Relaxed structures from a DFT study of the etch step (*O)3Si(CH3) + HF(g) + NH3(g) → (*O)2SiF(CH3) + *OH + NH3(g) (HF breaking the Si-O back bond, with NH3 as the proton's relay) on amorphous SiO2 with 4.1 Si-CH3 per nm²

They can include metastable forms, forms that only their symmetry keeps from distorting, and reference structures, such as a clean host or a free molecule. Many lattices were held, and may come from another functional. Learned potentials proposed many of the starting structures, and made any amorphous part.

A slab (6 C, 1 F, 25 H, 54 O and 29 Si atoms), relaxed in r2SCAN+rVV10 with the first 34 atoms held:
115
Lattice="12.0481 0 0 -0.1842 12.0409 0 0 0 25" pbc="T T F"
H 6.495 8.504 6
H 1.397 2.37 6.221
H 5.891 4.253 6.189
H 11.44 11.547 6.235
O 0.269 11.591 6.618
O 0.771 2.226 6.933
O 8.161 3.645 7.092
H 10.633 4.226 7.212
Si 6.606 3.958 7.436
Si 6.571 8.685 7.449
Si 0.771 0.764 7.654
O 7.192 10.182 7.744
H 2.94 4.14 7.884
Si 9.444 3.98 8.027
O 5.941 2.668 8.148
O 7.549 7.546 8.092
O 5.076 8.57 8.086
O 2.237 0.405 8.21
O 6.488 5.182 8.481
O 9.145 0.083 8.704
O 11.695 0.874 8.784
O 9.067 5.368 8.81
O 3.884 10.753 8.875
O 9.703 2.679 8.951
Si 7.654 6.183 8.968
Si 7.948 10.878 9.001
Si 3.326 0.06 9.347
Si 10.2 1.178 9.301
Si 4.285 9.267 9.312
O 8.806 9.659 9.647
O 2.968 8.441 9.835
O 6.863 11.426 10.101
O 5.329 9.28 10.562
O 2.308 11.819 10.685
Si 2.974 4.277 9.338
O 2.866 5.865 9.519
O 4.457 1.174 9.654
Si 5.345 2.527 9.663
O 4.372 3.771 9.973
O 1.799 3.51 10.153
O 7.385 6.432 10.547
Si 2.913 7.03 10.605
O 6.487 2.617 10.82
O 10.255 1.034 10.906
Si 9.203 9.512 11.203
O 10.659 10.115 11.449
O 11.673 3.141 11.45
O 1.576 6.991 11.48
O 4.291 6.96 11.47
Si 1.222 3.258 11.65
O 9.118 7.976 11.688
Si 7.052 11.446 11.721
O 8.974 3.139 11.782
Si 10.379 2.31 11.908
Si 5.05 8.346 11.887
Si 7.537 2.414 12.038
Si 7.781 7.079 11.972
Si 1.988 0.253 12.143
O 7.846 0.833 12.13
H 10.769 6.749 12.149
O 8.139 10.323 12.096
O 1.923 1.894 12.251
O 11.306 5.96 12.306
O 0.311 11.781 12.427
O 6.495 7.945 12.503
O 1.462 4.576 12.602
Si 0.838 6.097 12.608
O 5.798 11.198 12.715
O 3.995 9.099 12.847
Si 11.316 10.635 12.83
O 8.23 6.065 13.128
O 2.73 11.504 13.216
O 10.651 1.842 13.419
O -0.067 9.291 13.43
O 7.048 2.808 13.541
Si 3.301 10.133 13.888
O 10.254 11.296 13.868
O 1.1 6.923 13.99
Si 5.859 11.21 14.384
Si 10.221 0.745 14.536
H 10.74 4.745 14.531
Si 0.816 8.448 14.489
H 9.329 3.705 14.588
Si 8.71 6.085 14.703
H 7.049 9.139 14.7
O 2.177 9.296 14.701
H 8.199 10.463 14.764
O 6.09 0.718 14.852
O 8.67 1.062 14.903
Si 7.241 1.859 14.885
O 4.443 10.608 14.915
C 9.769 4.605 15.013
O 9.652 7.418 15.006
C 7.197 10.161 15.058
H 6.441 5.453 15.383
H 6.703 7.185 15.588
C 7.164 6.202 15.716
H 0.276 0.757 15.784
O -0.019 8.342 15.868
C 11.268 0.89 16.035
H 9.936 4.438 16.081
H 7.143 10.152 16.151
Si 10.476 8.053 16.256
C 7.025 2.825 16.431
H 11.152 1.869 16.505
H 6.048 3.312 16.453
H 7.792 3.583 16.583
F 9.835 9.475 16.583
H 10.996 0.12 16.763
H 7.338 6.052 16.785
H 7.067 2.125 17.27
H 10.943 6.076 17.629
C 10.42 7.024 17.778
H 9.396 6.807 18.091
H 10.917 7.551 18.596

A slab (6 C, 1 F, 25 H, 54 O and 29 Si atoms), relaxed in r2SCAN+rVV10 with the first 34 atoms held:
115
Lattice="12.0481 0 0 -0.1842 12.0409 0 0 0 25" pbc="T T F"
H 6.495 8.504 6
H 1.397 2.37 6.221
H 5.891 4.253 6.189
H 11.44 11.547 6.235
O 0.269 11.591 6.618
O 0.771 2.226 6.933
O 8.161 3.645 7.092
H 10.633 4.226 7.212
Si 6.606 3.958 7.436
Si 6.571 8.685 7.449
Si 0.771 0.764 7.654
O 7.192 10.182 7.744
H 2.94 4.14 7.884
Si 9.444 3.98 8.027
O 5.941 2.668 8.148
O 7.549 7.546 8.092
O 5.076 8.57 8.086
O 2.237 0.405 8.21
O 6.488 5.182 8.481
O 9.145 0.083 8.704
O 11.695 0.874 8.784
O 9.067 5.368 8.81
O 3.884 10.753 8.875
O 9.703 2.679 8.951
Si 7.654 6.183 8.968
Si 7.948 10.878 9.001
Si 3.326 0.06 9.347
Si 10.2 1.178 9.301
Si 4.285 9.267 9.312
O 8.806 9.659 9.647
O 2.968 8.441 9.835
O 6.863 11.426 10.101
O 5.329 9.28 10.562
O 2.308 11.819 10.685
Si 2.992 4.294 9.336
O 2.928 5.886 9.514
O 4.465 1.171 9.661
Si 5.358 2.524 9.668
O 4.374 3.759 9.984
O 1.791 3.556 10.146
O 7.262 6.473 10.499
Si 2.816 7.037 10.611
O 6.52 2.628 10.811
O 10.373 1.11 10.903
Si 9.225 9.459 11.21
O 1.386 6.814 11.383
O 10.717 9.966 11.524
O 11.718 3.337 11.593
O 4.12 7.04 11.594
Si 1.294 3.324 11.673
O 9.008 7.94 11.676
Si 7.128 11.465 11.711
O 9.03 3.16 11.811
Si 10.46 2.369 11.928
Si 7.657 7.077 11.936
Si 4.973 8.404 11.914
Si 7.586 2.423 12.02
Si 2.04 0.283 12.149
O 7.948 0.854 12.053
O 8.221 10.359 12.09
O 1.897 1.91 12.226
O 6.409 7.975 12.519
O 0.432 11.663 12.471
O 1.782 4.577 12.63
O 3.981 9.285 12.833
O 5.918 11.241 12.759
Si 1.285 6.125 12.866
Si 11.429 10.517 12.87
O 7.946 5.903 12.979
O 2.914 11.74 13.233
O 10.779 1.802 13.396
O 7.064 2.751 13.527
O 0.119 9.214 13.499
O 2.093 7.268 13.736
O -0.046 6.005 13.832
Si 3.444 10.362 13.915
O 10.383 11.232 13.902
H 10.371 4.588 14.2
H 8.932 3.632 14.29
Si 1.254 8.521 14.42
Si 6.044 11.221 14.419
Si 10.338 0.709 14.509
Si 8.405 5.962 14.556
O 9.241 7.383 14.653
H 8.368 10.393 14.714
O 8.784 1.044 14.849
C 9.451 4.453 14.767
H 7.169 9.114 14.774
O 2.284 9.679 14.814
O 6.237 0.705 14.937
Si 7.362 1.859 14.893
O 4.622 10.66 14.954
C 7.373 10.144 15.073
H 6.209 5.235 15.409
H 6.353 6.994 15.398
Si 0.174 6.238 15.471
H 9.355 7.78 15.519
C 6.888 6.065 15.62
H 2.394 5.185 15.651
O 0.541 7.817 15.697
H 0.373 0.732 15.802
H 9.7 4.184 15.791
H 1.093 4.02 15.918
C 11.362 0.901 16.022
C 1.415 5.047 16.115
H 7.358 10.197 16.167
H 11.255 1.907 16.435
F 10.923 6.045 16.361
C 7.143 2.79 16.461
H 6.105 3.124 16.539
H 7.794 3.645 16.611
H 7.115 6.052 16.69
H 11.065 0.185 16.793
H 1.529 5.166 17.195
H 7.314 2.077 17.274
